Relaxed structures from a DFT study of SiCl2 adsorbed on bare TiN(100)

They can include metastable forms and reference structures, such as a clean host or a free molecule. Learned potentials proposed many of the starting structures, and made any amorphous part.

A slab (Cl2N52SiTi52), relaxed in r2SCAN+rVV10 with the first 52 atoms held:
107
Lattice="10.77 0 0 0 10.77 0 0 0 27" pbc="T T F"
N 0 0 5
Ti 2.071 0.414 5
N 4.142 0.828 5
Ti 6.213 1.243 5
N 8.285 1.657 5
Ti 10.356 2.071 5
N 1.657 2.485 5
Ti 3.728 2.9 5
N 5.799 3.314 5
Ti 7.87 3.728 5
N 9.941 4.142 5
Ti 1.243 4.557 5
N 3.314 4.971 5
Ti 5.385 5.385 5
N 7.456 5.799 5
Ti 9.527 6.213 5
N 0.828 6.628 5
Ti 2.9 7.042 5
N 4.971 7.456 5
Ti 7.042 7.87 5
N 9.113 8.285 5
Ti 0.414 8.699 5
N 2.485 9.113 5
Ti 4.557 9.527 5
N 6.628 9.941 5
Ti 8.699 10.356 5
Ti 0 0 7.112
N 2.071 0.414 7.112
Ti 4.142 0.828 7.112
N 6.213 1.243 7.112
Ti 8.285 1.657 7.112
N 10.356 2.071 7.112
Ti 1.657 2.485 7.112
N 3.728 2.9 7.112
Ti 5.799 3.314 7.112
N 7.87 3.728 7.112
Ti 9.941 4.142 7.112
N 1.243 4.557 7.112
Ti 3.314 4.971 7.112
N 5.385 5.385 7.112
Ti 7.456 5.799 7.112
N 9.527 6.213 7.112
Ti 0.828 6.628 7.112
N 2.9 7.042 7.112
Ti 4.971 7.456 7.112
N 7.042 7.87 7.112
Ti 9.113 8.285 7.112
N 0.414 8.699 7.112
Ti 2.485 9.113 7.112
N 4.557 9.527 7.112
Ti 6.628 9.941 7.112
N 8.699 10.356 7.112
Ti 2.058 0.415 9.227
N 4.142 0.829 9.238
Ti 6.237 1.23 9.235
Ti 10.341 2.058 9.224
N 1.655 2.484 9.235
Ti 3.733 2.907 9.21
N 5.802 3.31 9.236
Ti 7.871 3.71 9.218
N 9.942 4.144 9.235
Ti 1.252 4.555 9.213
N 3.316 4.969 9.232
Ti 5.379 5.386 9.213
N 7.456 5.799 9.236
Ti 9.529 6.227 9.226
N 0.829 6.628 9.233
Ti 2.899 7.032 9.213
N 4.973 7.456 9.233
Ti 7.045 7.894 9.224
N 9.109 8.29 9.243
Ti 0.402 8.702 9.217
N 2.489 9.112 9.234
Ti 4.573 9.527 9.22
N 10.765 10.767 9.243
N 8.288 1.657 9.251
N 6.626 9.943 9.252
Ti 8.695 10.358 9.315
Ti 4.122 0.839 11.228
Ti 1.656 2.5 11.224
Ti 5.785 3.311 11.226
Ti 9.954 4.164 11.225
Ti 3.317 4.969 11.227
Ti 7.447 5.78 11.222
Ti 0.846 6.628 11.224
Ti 4.974 7.437 11.223
Ti 2.506 9.101 11.222
Ti 0.107 0.006 11.256
N 6.196 1.254 11.349
Ti 8.282 1.77 11.313
N 10.379 2.081 11.339
N 7.041 7.848 11.338
Ti 9.13 8.18 11.256
Ti 6.516 9.923 11.313
N 2.082 0.417 11.387
N 3.728 2.906 11.371
N 7.866 3.747 11.361
N 1.252 4.557 11.372
N 5.38 5.383 11.372
N 9.536 6.203 11.388
N 2.902 7.033 11.371
N 0.428 8.688 11.356
N 4.537 9.517 11.362
N 8.68 10.369 11.504
Si 8.838 10.258 13.277
Cl 8.453 1.67 13.878
Cl 6.676 9.785 13.877

A slab (Cl2N52SiTi52), relaxed in rev-vdW-DF2 with the first 52 atoms held:
107
Lattice="10.7851 0 0 0 10.7851 0 0 0 27.0378" pbc="T T F"
N 0 0 5.007
Ti 2.074 0.415 5.007
N 4.148 0.829 5.007
Ti 6.222 1.245 5.007
N 8.297 1.659 5.007
Ti 10.37 2.074 5.007
N 1.659 2.489 5.007
Ti 3.733 2.904 5.007
N 5.807 3.319 5.007
Ti 7.881 3.733 5.007
N 9.955 4.148 5.007
Ti 1.245 4.563 5.007
N 3.319 4.978 5.007
Ti 5.393 5.393 5.007
N 7.466 5.807 5.007
Ti 9.54 6.222 5.007
N 0.829 6.637 5.007
Ti 2.904 7.052 5.007
N 4.978 7.466 5.007
Ti 7.052 7.881 5.007
N 9.126 8.297 5.007
Ti 0.415 8.711 5.007
N 2.489 9.126 5.007
Ti 4.563 9.54 5.007
N 6.637 9.955 5.007
Ti 8.711 10.37 5.007
Ti 0 0 7.122
N 2.074 0.415 7.122
Ti 4.148 0.829 7.122
N 6.222 1.245 7.122
Ti 8.297 1.659 7.122
N 10.37 2.074 7.122
Ti 1.659 2.489 7.122
N 3.733 2.904 7.122
Ti 5.807 3.319 7.122
N 7.881 3.733 7.122
Ti 9.955 4.148 7.122
N 1.245 4.563 7.122
Ti 3.319 4.978 7.122
N 5.393 5.393 7.122
Ti 7.466 5.807 7.122
N 9.54 6.222 7.122
Ti 0.829 6.637 7.122
N 2.904 7.052 7.122
Ti 4.978 7.466 7.122
N 7.052 7.881 7.122
Ti 9.126 8.297 7.122
N 0.415 8.711 7.122
Ti 2.489 9.126 7.122
N 4.563 9.54 7.122
Ti 6.637 9.955 7.122
N 8.711 10.37 7.122
Ti 2.091 0.418 9.237
Ti 10.353 2.073 9.237
N 1.655 2.489 9.248
Ti 3.742 2.892 9.232
Ti 7.883 3.714 9.233
N 9.955 4.148 9.247
Ti 1.244 4.57 9.22
N 3.318 4.976 9.246
Ti 5.39 5.385 9.227
N 7.468 5.805 9.245
Ti 9.549 6.221 9.22
N 0.831 6.639 9.246
Ti 2.896 7.056 9.219
Ti 7.053 7.889 9.222
N 9.127 8.298 9.249
Ti 0.414 8.707 9.221
Ti 4.576 9.561 9.25
N 6.635 9.954 9.24
Ti 8.688 10.381 9.249
N 0 0 9.252
N 4.151 0.832 9.259
Ti 6.224 1.232 9.292
N 8.294 1.656 9.259
N 5.81 3.314 9.257
N 4.976 7.465 9.251
N 2.492 9.13 9.251
Ti 1.632 2.501 11.239
Ti 5.799 3.402 11.248
Ti 9.956 4.171 11.238
Ti 3.307 4.973 11.236
Ti 7.473 5.821 11.233
Ti 0.834 6.641 11.24
Ti 4.96 7.437 11.242
Ti 9.15 8.29 11.241
Ti 2.493 9.119 11.243
Ti 0.015 10.776 11.243
Ti 4.043 0.846 11.301
Ti 8.39 1.696 11.302
Ti 6.659 9.808 11.277
N 2.058 0.414 11.401
N 10.382 2.087 11.4
N 3.722 2.926 11.359
N 7.884 3.752 11.359
N 1.244 4.573 11.387
N 5.387 5.395 11.401
N 9.55 6.222 11.387
N 2.897 7.052 11.387
N 7.061 7.85 11.398
N 0.417 8.705 11.388
N 4.551 9.524 11.376
N 8.727 10.36 11.377
N 6.215 1.272 11.531
Si 6.353 0.57 13.204
Cl 4.417 1.214 14.019
Cl 7.9 1.902 14.018

A slab (Cl2N52SiTi52), relaxed in vdW-DF2 with the first 52 atoms held:
107
Lattice="11.0371 0 0 0 11.0371 0 0 0 27.6696" pbc="T T F"
N 0 0 5.124
Ti 2.122 0.424 5.124
N 4.245 0.849 5.124
Ti 6.367 1.274 5.124
N 8.491 1.698 5.124
Ti 10.613 2.122 5.124
N 1.698 2.547 5.124
Ti 3.821 2.972 5.124
N 5.943 3.396 5.124
Ti 8.065 3.821 5.124
N 10.188 4.245 5.124
Ti 1.274 4.67 5.124
N 3.396 5.094 5.124
Ti 5.519 5.519 5.124
N 7.641 5.943 5.124
Ti 9.763 6.367 5.124
N 0.849 6.792 5.124
Ti 2.972 7.217 5.124
N 5.094 7.641 5.124
Ti 7.217 8.065 5.124
N 9.339 8.491 5.124
Ti 0.424 8.915 5.124
N 2.547 9.339 5.124
Ti 4.67 9.763 5.124
N 6.792 10.188 5.124
Ti 8.915 10.613 5.124
Ti 0 0 7.288
N 2.122 0.424 7.288
Ti 4.245 0.849 7.288
N 6.367 1.274 7.288
Ti 8.491 1.698 7.288
N 10.613 2.122 7.288
Ti 1.698 2.547 7.288
N 3.821 2.972 7.288
Ti 5.943 3.396 7.288
N 8.065 3.821 7.288
Ti 10.188 4.245 7.288
N 1.274 4.67 7.288
Ti 3.396 5.094 7.288
N 5.519 5.519 7.288
Ti 7.641 5.943 7.288
N 9.763 6.367 7.288
Ti 0.849 6.792 7.288
N 2.972 7.217 7.288
Ti 5.094 7.641 7.288
N 7.217 8.065 7.288
Ti 9.339 8.491 7.288
N 0.424 8.915 7.288
Ti 2.547 9.339 7.288
N 4.67 9.763 7.288
Ti 6.792 10.188 7.288
N 8.915 10.613 7.288
Ti 1.274 4.678 9.432
Ti 5.516 5.509 9.443
Ti 9.774 6.367 9.433
Ti 2.963 7.221 9.432
Ti 7.217 8.076 9.438
Ti 0.424 8.909 9.434
N 0 0 9.478
Ti 2.144 0.428 9.454
N 4.249 0.852 9.489
Ti 6.369 1.259 9.517
N 8.486 1.695 9.489
Ti 10.592 2.121 9.453
N 1.692 2.548 9.473
Ti 3.832 2.954 9.453
N 5.947 3.39 9.487
Ti 8.067 3.795 9.454
N 10.187 4.246 9.471
N 3.396 5.091 9.471
N 7.642 5.942 9.471
N 0.851 6.795 9.469
N 5.092 7.638 9.476
N 9.341 8.493 9.474
N 2.551 9.344 9.476
Ti 4.688 9.791 9.477
N 6.79 10.187 9.475
Ti 8.883 10.629 9.476
Ti 1.653 2.565 11.505
Ti 5.941 3.498 11.521
Ti 10.188 4.283 11.505
Ti 3.377 5.081 11.503
Ti 7.651 5.965 11.5
Ti 0.858 6.796 11.508
Ti 5.065 7.594 11.508
Ti 9.38 8.483 11.507
Ti 2.557 9.325 11.51
Ti 0.025 11.019 11.509
Ti 4.108 0.886 11.581
Ti 8.611 1.747 11.581
N 3.804 2.996 11.611
N 8.071 3.843 11.612
N 1.272 4.682 11.64
N 9.776 6.369 11.641
N 2.965 7.215 11.642
N 0.427 8.907 11.643
N 4.656 9.738 11.627
Ti 6.813 10.005 11.563
N 8.935 10.598 11.628
N 2.105 0.424 11.658
N 10.625 2.138 11.657
N 5.512 5.518 11.658
N 7.227 8.033 11.659
N 6.356 1.314 11.836
Si 6.497 0.6 13.505
Cl 4.512 1.236 14.367
Cl 8.099 1.936 14.364
